Relaxed surfaces of ZrSnCo2 (P4/mmm)

Miller indices refer to the conventional cell with roughly a = 3.1 Å, c = 6.3 Å. A slab's termination, or an adsorbate's site, needn't be the most stable one. Unless it was free, the lattice is the bulk crystal's, which may come from another functional.

A (102) slab (16 Co, 8 Sn and 8 Zr atoms), relaxed in r2SCAN:
32
Lattice="3.2516 0 0 0 17.8449 0 0 0 21.7453" pbc="T T F"
Zr 0 2.373 7.465
Sn 0 6.704 7.508
Zr 0 11.295 7.465
Sn 0 15.627 7.508
Co 1.626 0.13 7.664
Co 1.626 9.053 7.664
Co 1.626 4.501 7.774
Co 1.626 13.424 7.774
Co 1.626 2.201 9.651
Zr 0 8.891 9.726
Co 1.626 11.124 9.651
Zr 0 17.814 9.726
Sn 0 4.445 9.84
Co 1.626 6.692 9.823
Sn 0 13.368 9.84
Co 1.626 15.614 9.823
Sn 0 2.107 11.905
Co 1.626 8.783 11.922
Sn 0 11.03 11.905
Co 1.626 17.706 11.922
Zr 0 6.584 12.019
Zr 0 15.506 12.019
Co 1.626 4.351 12.094
Co 1.626 13.273 12.094
Co 1.626 2.051 13.971
Co 1.626 10.974 13.971
Co 1.626 6.422 14.081
Co 1.626 15.345 14.081
Sn 0 8.77 14.238
Sn 0 17.693 14.238
Zr 0 4.18 14.28
Zr 0 13.102 14.28

A (102) slab with C added as an adsorbate (1 C, 32 Co, 16 Sn and 16 Zr atoms, net moment 0.1 μB), relaxed in r2SCAN with the first 32 atoms held:
65
Lattice="6.5031 0 0 0 17.8449 0 0 0 21.7453" pbc="T T F"
Zr 0 2.373 6.215
Zr 3.252 2.373 6.215
Zr 0 11.295 6.215
Zr 3.252 11.295 6.215
Sn 0 6.704 6.258
Sn 3.252 6.704 6.258
Sn 0 15.627 6.258
Sn 3.252 15.627 6.258
Co 1.626 0.13 6.414
Co 4.877 0.13 6.414
Co 1.626 9.053 6.414
Co 4.877 9.053 6.414
Co 1.626 4.501 6.524
Co 4.877 4.501 6.524
Co 1.626 13.424 6.524
Co 4.877 13.424 6.524
Co 1.626 2.201 8.401
Co 4.877 2.201 8.401
Co 1.626 11.124 8.401
Co 4.877 11.124 8.401
Zr 0 8.891 8.476
Zr 3.252 8.891 8.476
Zr 0 17.814 8.476
Zr 3.252 17.814 8.476
Sn 0 4.445 8.59
Sn 3.252 4.445 8.59
Co 1.626 6.692 8.573
Co 4.877 6.692 8.573
Sn 0 13.368 8.59
Sn 3.252 13.368 8.59
Co 1.626 15.614 8.573
Co 4.877 15.614 8.573
Sn 3.252 11.022 10.641
Sn 0 2.111 10.651
Sn 3.252 2.111 10.652
Zr 0 6.576 10.748
Co 1.616 8.803 10.704
Co 4.887 8.803 10.704
Sn 0 11.017 10.691
Co 1.626 17.706 10.67
Co 4.877 17.706 10.67
Co 1.628 4.348 10.839
Co 4.875 4.348 10.839
Zr 3.252 6.584 10.766
Zr 0 15.518 10.767
Zr 3.252 15.51 10.768
Co 1.622 13.263 10.858
Co 4.881 13.263 10.858
Co 1.625 2.059 12.716
Co 4.878 2.059 12.716
Co 1.598 6.402 12.787
Co 4.905 6.402 12.787
Co 1.733 10.961 12.771
Co 4.77 10.961 12.771
Co 1.641 15.379 12.839
Co 4.862 15.379 12.839
Zr 0 4.18 13.034
Zr 3.252 4.195 13.025
Sn 3.252 8.702 13.047
Zr 3.252 13.111 13.042
Zr 0 13.176 13.023
Sn 0 17.7 12.981
Sn 3.252 17.715 12.975
Sn 0 8.616 13.097
C 0 10.919 13.312

A (102) slab with C added as an adsorbate (1 C, 32 Co, 16 Sn and 16 Zr atoms, net moment 0.5 μB), relaxed in r2SCAN with the first 32 atoms held:
65
Lattice="6.5031 0 0 0 17.8449 0 0 0 21.7453" pbc="T T F"
Zr 0 2.373 6.215
Zr 3.252 2.373 6.215
Zr 0 11.295 6.215
Zr 3.252 11.295 6.215
Sn 0 6.704 6.258
Sn 3.252 6.704 6.258
Sn 0 15.627 6.258
Sn 3.252 15.627 6.258
Co 1.626 0.13 6.414
Co 4.877 0.13 6.414
Co 1.626 9.053 6.414
Co 4.877 9.053 6.414
Co 1.626 4.501 6.524
Co 4.877 4.501 6.524
Co 1.626 13.424 6.524
Co 4.877 13.424 6.524
Co 1.626 2.201 8.401
Co 4.877 2.201 8.401
Co 1.626 11.124 8.401
Co 4.877 11.124 8.401
Zr 0 8.891 8.476
Zr 3.252 8.891 8.476
Zr 0 17.814 8.476
Zr 3.252 17.814 8.476
Sn 0 4.445 8.59
Sn 3.252 4.445 8.59
Co 1.626 6.692 8.573
Co 4.877 6.692 8.573
Sn 0 13.368 8.59
Sn 3.252 13.368 8.59
Co 1.626 15.614 8.573
Co 4.877 15.614 8.573
Sn 0 11.027 10.636
Sn 0 2.099 10.656
Sn 3.252 2.098 10.657
Zr 3.252 6.583 10.724
Co 1.61 8.779 10.685
Co 4.893 8.779 10.685
Sn 3.252 11.024 10.652
Co 1.624 17.705 10.67
Co 4.879 17.705 10.67
Co 1.633 4.336 10.847
Co 4.87 4.336 10.847
Zr 0 6.59 10.797
Co 1.63 13.283 10.836
Co 4.874 13.283 10.836
Zr 0 15.505 10.766
Zr 3.252 15.503 10.766
Co 1.625 2.021 12.719
Co 4.878 2.021 12.719
Co 1.609 10.99 12.673
Co 4.894 10.99 12.673
Co 1.794 6.359 12.842
Co 4.709 6.359 12.842
Co 1.624 15.34 12.831
Co 4.879 15.34 12.831
Zr 0 4.189 13.014
Sn 3.252 8.757 12.989
Zr 0 13.101 13.029
Zr 3.252 13.086 13.021
Sn 0 17.682 12.988
Sn 3.252 17.681 12.986
Zr 3.252 4.152 13.053
Sn 0 8.82 13.131
C 0 6.485 13.233

A (102) slab with CH3 added as an adsorbate (1 C, 32 Co, 3 H, 16 Sn and 16 Zr atoms, net moment 0.9 μB), relaxed in r2SCAN with the first 32 atoms held:
68
Lattice="6.5031 0 0 0 17.8449 0 0 0 21.7453" pbc="T T F"
Zr 0 2.373 6.215
Zr 3.252 2.373 6.215
Zr 0 11.295 6.215
Zr 3.252 11.295 6.215
Sn 0 6.704 6.258
Sn 3.252 6.704 6.258
Sn 0 15.627 6.258
Sn 3.252 15.627 6.258
Co 1.626 0.13 6.414
Co 4.877 0.13 6.414
Co 1.626 9.053 6.414
Co 4.877 9.053 6.414
Co 1.626 4.501 6.524
Co 4.877 4.501 6.524
Co 1.626 13.424 6.524
Co 4.877 13.424 6.524
Co 1.626 2.201 8.401
Co 4.877 2.201 8.401
Co 1.626 11.124 8.401
Co 4.877 11.124 8.401
Zr 0 8.891 8.476
Zr 3.252 8.891 8.476
Zr 0 17.814 8.476
Zr 3.252 17.814 8.476
Sn 0 4.445 8.59
Sn 3.252 4.445 8.59
Co 1.626 6.692 8.573
Co 4.877 6.692 8.573
Sn 0 13.368 8.59
Sn 3.252 13.368 8.59
Co 1.626 15.614 8.573
Co 4.877 15.614 8.573
Sn 0 2.107 10.651
Sn 3.252 2.107 10.651
Co 1.626 8.802 10.689
Co 4.877 8.782 10.67
Sn 0.01 11.032 10.679
Sn 3.243 11.032 10.678
Co 1.626 17.708 10.669
Co 4.878 17.71 10.668
Co 1.626 4.345 10.839
Co 4.878 4.345 10.84
Zr 0 6.577 10.763
Zr 3.252 6.577 10.763
Co 1.626 13.278 10.84
Co 4.878 13.276 10.831
Zr 3.255 15.51 10.765
Zr 6.5 15.51 10.765
Co 1.627 2.049 12.719
Co 4.877 2.046 12.714
Co 4.878 10.974 12.719
Co 1.626 6.41 12.827
Co 4.878 6.405 12.827
Co 1.628 10.997 12.831
Co 1.626 15.367 12.805
Co 4.878 15.371 12.84
Zr 0 4.174 13.027
Zr 3.252 4.174 13.028
Sn 3.261 8.749 12.97
Sn 6.494 8.749 12.97
Zr 0.003 13.128 13.042
Zr 3.25 13.129 13.041
Sn 0.005 17.699 12.984
Sn 3.247 17.699 12.983
C 1.628 12.02 14.684
H 1.619 11.032 15.156
H 0.761 12.53 15.164
H 2.502 12.515 15.166
